Relaxed surfaces of IGa15As15Au (Cm)

Miller indices refer to the conventional cell with roughly a = 13.8 Å, b = 8.1 Å, c = 13.3 Å, beta = 90.3°. A slab's termination, or an adsorbate's site, needn't be the most stable one. Unless it was free, the lattice is the bulk crystal's, which may come from another functional.

A (010) slab (45 As, 3 Au, 45 Ga and 3 I atoms), relaxed in r2SCAN:
96
Lattice="13.3505 0 0 0.0325 13.8848 0 0 0 26.5711" pbc="T T F"
As 2.499 10.412 6.473
As 5.871 8.056 7.119
As 9.205 10.517 7.122
As 12.516 7.973 7.17
Ga 3.547 8.557 7.606
Ga 0.415 10.007 7.555
Ga 10.273 8.497 7.816
Ga 6.949 10.083 7.838
I 2.356 0.159 8.948
Au 2.953 10.845 8.914
As 12.533 4.53 9.037
As 9.233 0.098 9.077
As 5.884 4.56 9.092
Ga 6.513 6.93 9.209
Ga 13.254 6.873 9.225
As 2.432 6.993 9.23
As 12.461 11.417 9.201
As 5.66 11.585 9.242
Ga 9.903 11.607 9.214
As 9.058 6.956 9.271
Ga 3.634 4.929 9.748
Ga 10.3 4.927 9.717
Ga 7.004 13.521 9.701
Ga 13.295 13.558 9.752
As 2.351 3.471 11.138
Ga 13.251 3.572 11.144
Ga 3.362 8.33 11.072
Ga 9.898 1.07 11.205
As 5.854 1.238 11.225
As 9.158 3.436 11.243
Ga 6.678 3.63 11.206
As 12.4 8.09 11.228
Ga 6.624 10.474 11.246
As 12.402 1.226 11.332
As 5.808 8.141 11.272
Ga 9.908 8.13 11.299
As 9.117 10.448 11.272
As 2.392 10.511 11.319
Ga 3.404 1.341 11.418
Ga 13.293 10.376 11.352
As 2.451 0.025 13.286
As 9.081 0.037 13.286
Ga 13.303 0.002 13.286
Ga 6.592 0.071 13.286
Au 3.516 4.085 13.286
As 12.432 4.55 13.286
As 5.923 4.627 13.286
Ga 9.933 4.589 13.286
I 2.361 6.925 13.286
As 9.095 6.936 13.286
Ga 12.899 6.937 13.286
Ga 6.591 6.953 13.286
Ga 3.364 11.596 13.286
As 5.823 11.619 13.286
Ga 9.909 11.595 13.286
As 12.401 11.606 13.286
As 12.402 1.226 15.239
Ga 3.404 1.341 15.153
Ga 13.293 10.376 15.219
As 5.854 1.238 15.346
As 9.158 3.436 15.328
As 5.808 8.141 15.299
Ga 9.908 8.13 15.272
As 12.4 8.09 15.343
As 9.117 10.448 15.299
As 2.392 10.511 15.252
Ga 6.624 10.474 15.325
Ga 9.898 1.07 15.366
As 2.351 3.471 15.433
Ga 6.678 3.63 15.365
Ga 13.251 3.572 15.427
Ga 3.362 8.33 15.499
Ga 3.634 4.929 16.823
Ga 13.295 13.558 16.819
Ga 10.3 4.927 16.854
Ga 7.004 13.521 16.87
Ga 13.254 6.873 17.346
As 2.432 6.993 17.341
As 9.058 6.956 17.3
As 5.66 11.585 17.329
Ga 6.513 6.93 17.362
As 12.461 11.417 17.37
Ga 9.903 11.607 17.357
As 9.233 0.098 17.494
As 12.533 4.53 17.534
As 5.884 4.56 17.479
I 2.356 0.159 17.624
Au 2.953 10.845 17.657
Ga 6.949 10.083 18.733
Ga 10.273 8.497 18.755
Ga 3.547 8.557 18.965
Ga 0.415 10.007 19.016
As 12.516 7.973 19.401
As 9.205 10.517 19.449
As 5.871 8.056 19.452
As 2.499 10.412 20.098

A (100) slab (30 As, 2 Au, 30 Ga and 2 I atoms), relaxed in r2SCAN with the first 32 atoms held:
64
Lattice="8.0822 0 0 0 13.3505 0 0 0 25.9329" pbc="T T F"
Ga 2.237 3.365 10.398
Ga 5.846 3.365 10.398
As 2.018 5.808 10.595
As 6.064 5.808 10.595
Ga 2.027 9.929 10.642
Ga 6.055 9.929 10.642
As 2.057 12.409 10.641
As 6.025 12.409 10.641
As 4.041 2.456 11.791
Ga 0 6.608 11.797
Ga 4.041 6.587 11.788
As 0 9.107 11.783
As 4.041 9.074 11.782
Ga 0 12.962 11.821
Ga 4.041 13.318 11.803
I 0 2.377 11.85
Ga 4.041 3.306 14.138
As 4.041 5.783 14.113
As 0 5.911 14.111
Ga 0 9.92 14.123
Ga 4.041 9.955 14.082
As 4.041 12.418 14.088
As 0 12.41 14.188
Au 0 3.522 14.664
As 2.104 2.343 15.212
As 5.978 2.343 15.212
Ga 2.011 6.678 15.219
Ga 6.071 6.678 15.219
As 2.045 9.143 15.261
As 6.037 9.143 15.261
Ga 2.068 13.265 15.278
Ga 6.015 13.265 15.278
As 4.041 6.098 6.769
As 0 5.864 6.982
As 0 12.57 6.964
As 4.041 12.564 7.026
Au 4.041 3.803 7.584
Ga 0 3.621 7.698
Ga 0 10.342 7.721
Ga 4.041 10.315 7.723
As 2.052 2.359 8.198
As 6.03 2.359 8.198
Ga 2.079 6.526 8.191
Ga 6.003 6.526 8.191
As 2.008 9.089 8.311
As 6.074 9.089 8.311
Ga 1.996 13.198 8.277
Ga 6.087 13.198 8.277
Ga 1.808 3.227 17.445
Ga 6.274 3.227 17.445
As 2.01 5.735 17.547
As 6.072 5.735 17.547
Ga 1.984 9.898 17.619
Ga 6.098 9.898 17.619
As 2.074 12.399 17.6
As 6.008 12.399 17.6
Ga 0 0.15 18.111
Ga 0 6.967 18.176
Ga 4.041 6.96 18.151
As 4.041 9.208 18.849
As 0 2.441 18.884
As 0 9.191 18.912
I 4.041 2.598 19.047
Ga 4.041 12.845 19.247
